Relaxed structures: Pm-3m TbHg(110) on P-3m1 PtSe2(0001)

6 cells of TbHg(110) on 10 of PtSe2(0001), with [1-11] along [1-100]; the film is strained by +3.0% and +1.0% in the plane and −1.5% along its normal. The learned potential PET-MAD placed the film on the substrate, for up to three pairs of terminations. DFT then relaxed up to 6 Å on each side of the interface, with the rest of the substrate held and the rest of the film rigid, and the same atoms of each slab alone.

The interface (30 Hg, 30 Pt, 60 Se and 30 Tb atoms), relaxed in r2SCAN+rVV10:
150
Lattice="0 6.461 0 -18.6514 0 0 0 0 40.32" pbc="T T F"
Se -16.781 1.076 7.246
Se -13.051 1.076 7.246
Se -9.32 1.076 7.246
Se -5.59 1.076 7.246
Se -1.86 1.076 7.246
Se -18.646 4.306 7.246
Se -14.916 4.306 7.246
Se -11.185 4.306 7.246
Se -7.455 4.306 7.246
Se -3.725 4.306 7.246
Pt -16.781 3.23 8.551
Pt -13.051 3.23 8.551
Pt -9.32 3.23 8.551
Pt -5.59 3.23 8.551
Pt -1.86 3.23 8.551
Pt -18.646 6.46 8.551
Pt -14.916 6.46 8.551
Pt -11.186 6.46 8.551
Pt -7.455 6.46 8.551
Pt -3.725 6.46 8.551
Se -18.649 2.152 9.837
Se -14.918 2.152 9.837
Se -11.188 2.152 9.837
Se -7.458 2.152 9.837
Se -3.728 2.152 9.837
Se -16.784 5.383 9.837
Se -13.053 5.383 9.837
Se -9.323 5.383 9.837
Se -5.593 5.383 9.837
Se -1.863 5.383 9.837
Se -16.786 1.077 12.537
Se -13.056 1.077 12.537
Se -9.326 1.077 12.537
Se -5.595 1.077 12.537
Se -1.865 1.077 12.537
Se -14.921 4.307 12.537
Se -11.191 4.307 12.537
Se -7.461 4.307 12.537
Se -3.73 4.307 12.537
Se 0 4.307 12.537
Pt -14.921 0 13.839
Pt -11.191 0 13.839
Pt -7.461 0 13.839
Pt -3.73 0 13.839
Pt 0 0 13.839
Pt -16.786 3.231 13.839
Pt -13.056 3.231 13.839
Pt -9.326 3.231 13.839
Pt -5.595 3.231 13.839
Pt -1.865 3.231 13.839
Se -14.921 2.154 15.142
Se -11.191 2.154 15.142
Se -7.461 2.154 15.142
Se -3.73 2.154 15.142
Se 0 2.154 15.142
Se -16.786 5.384 15.142
Se -13.056 5.384 15.142
Se -9.326 5.384 15.142
Se -5.595 5.384 15.142
Se -1.865 5.384 15.142
Se -13.056 1.069 17.57
Se -11.156 4.313 17.563
Se -16.826 1.022 17.75
Se -9.261 1.089 17.65
Se -1.962 1.144 17.715
Se -14.916 4.292 17.657
Se -7.401 4.292 17.732
Se -5.593 1.094 17.781
Se -18.607 4.28 17.793
Se -3.73 4.314 17.835
Pt -11.17 0.014 18.856
Pt -13.016 3.225 18.859
Pt -9.301 3.24 18.937
Pt -14.861 6.432 18.942
Pt -7.478 0.014 19.013
Pt -16.735 3.177 19.024
Pt -0.042 6.448 18.984
Pt -3.739 0.025 19.069
Pt -1.863 3.21 19.08
Pt -5.607 3.258 19.107
Se -11.17 2.147 20.204
Se -14.806 2.143 20.294
Se -12.989 5.342 20.263
Se -9.404 5.386 20.279
Se -1.816 5.378 20.405
Se -18.617 2.043 20.494
Se -7.537 2.235 20.541
Se -3.791 2.156 20.549
Se -5.671 5.529 20.542
Se -16.361 5.157 20.574
Tb -18.136 6.314 22.342
Tb -7.998 0.019 22.402
Tb -5.549 3.574 22.448
Tb -1.936 2.595 22.54
Tb -14.496 4.169 22.536
Tb -11.525 1.794 22.934
Hg -14.71 0.927 23.021
Hg -8.636 3.228 23.032
Hg -11.35 5.032 22.976
Hg -5.069 0.638 23.056
Hg -17.497 3.129 23.074
Hg -2.464 5.601 23.068
Hg -0.625 1.078 25.189
Hg -3.701 3.06 25.237
Hg -6.783 5.1 25.175
Hg -16.137 5.188 25.218
Hg -9.786 0.849 25.27
Hg -13.155 3.003 25.336
Tb -16.206 1.894 25.416
Tb -6.814 1.917 25.395
Tb -9.918 4.189 25.442
Tb -0.574 4.279 25.387
Tb -13.068 6.206 25.368
Tb -3.728 6.279 25.521
Hg -14.606 0.903 27.897
Hg -5.28 0.903 27.897
Tb -11.497 1.98 27.897
Tb -2.172 1.98 27.897
Hg -17.715 3.057 27.897
Hg -8.389 3.057 27.897
Tb -14.606 4.134 27.897
Tb -5.28 4.134 27.897
Hg -11.497 5.211 27.897
Hg -2.172 5.211 27.897
Tb -17.715 6.287 27.897
Tb -8.389 6.287 27.897
Hg -9.952 0.909 30.481
Hg -0.626 0.909 30.481
Tb -16.16 1.973 30.466
Tb -6.835 1.973 30.466
Hg -13.061 3.063 30.481
Hg -3.735 3.063 30.481
Tb -9.943 4.127 30.466
Tb -0.617 4.127 30.466
Hg -16.169 5.217 30.481
Hg -6.843 5.217 30.481
Tb -13.052 6.281 30.466
Tb -3.726 6.281 30.466
Hg -14.613 0.905 33.034
Hg -5.287 0.905 33.034
Tb -11.505 1.983 32.994
Tb -2.179 1.983 32.994
Hg -17.722 3.058 33.034
Hg -8.396 3.058 33.034
Tb -14.613 4.137 32.994
Tb -5.287 4.137 32.994
Hg -11.505 5.212 33.034
Hg -2.179 5.212 33.034
Tb -17.722 6.291 32.994
Tb -8.396 6.291 32.994

The strained slab of Pm-3m TbHg(110) alone (30 Hg and 30 Tb atoms), relaxed in r2SCAN+rVV10:
60
Lattice="0 6.461 0 -18.6514 0 0 0 0 24" pbc="T T F"
Tb -11.465 1.972 6.949
Tb -2.139 1.972 6.949
Tb -14.574 4.125 6.949
Tb -5.248 4.125 6.949
Tb -17.682 6.279 6.949
Tb -8.357 6.279 6.949
Hg -14.573 0.895 6.996
Hg -5.247 0.895 6.996
Hg -17.681 3.049 6.996
Hg -8.355 3.049 6.996
Hg -11.464 5.202 6.996
Hg -2.138 5.202 6.996
Hg -9.911 0.894 9.409
Hg -0.585 0.894 9.409
Hg -13.02 3.048 9.409
Hg -3.694 3.048 9.409
Hg -16.128 5.202 9.409
Hg -6.803 5.202 9.409
Tb -16.127 1.971 9.477
Tb -6.801 1.971 9.477
Tb -9.91 4.124 9.477
Tb -0.584 4.124 9.477
Tb -13.018 6.278 9.477
Tb -3.692 6.278 9.477
Hg -14.573 0.894 11.999
Hg -5.247 0.894 11.999
Tb -11.464 1.971 11.999
Tb -2.139 1.971 11.999
Hg -17.681 3.048 11.999
Hg -8.356 3.048 11.999
Tb -14.573 4.124 11.999
Tb -5.247 4.124 11.999
Hg -11.464 5.201 11.999
Hg -2.139 5.201 11.999
Tb -17.681 6.278 11.999
Tb -8.356 6.278 11.999
Hg -9.919 0.9 14.584
Hg -0.593 0.9 14.584
Tb -16.127 1.964 14.569
Tb -6.801 1.964 14.569
Hg -13.027 3.054 14.584
Hg -3.702 3.054 14.584
Tb -9.91 4.118 14.569
Tb -0.584 4.118 14.569
Hg -16.136 5.207 14.584
Hg -6.81 5.207 14.584
Tb -13.018 6.271 14.569
Tb -3.693 6.271 14.569
Hg -14.58 0.895 17.136
Hg -5.254 0.895 17.136
Tb -11.471 1.974 17.096
Tb -2.146 1.974 17.096
Hg -17.688 3.049 17.136
Hg -8.363 3.049 17.136
Tb -14.58 4.128 17.096
Tb -5.254 4.128 17.096
Hg -11.471 5.203 17.136
Hg -2.146 5.203 17.136
Tb -17.688 6.282 17.096
Tb -8.363 6.282 17.096
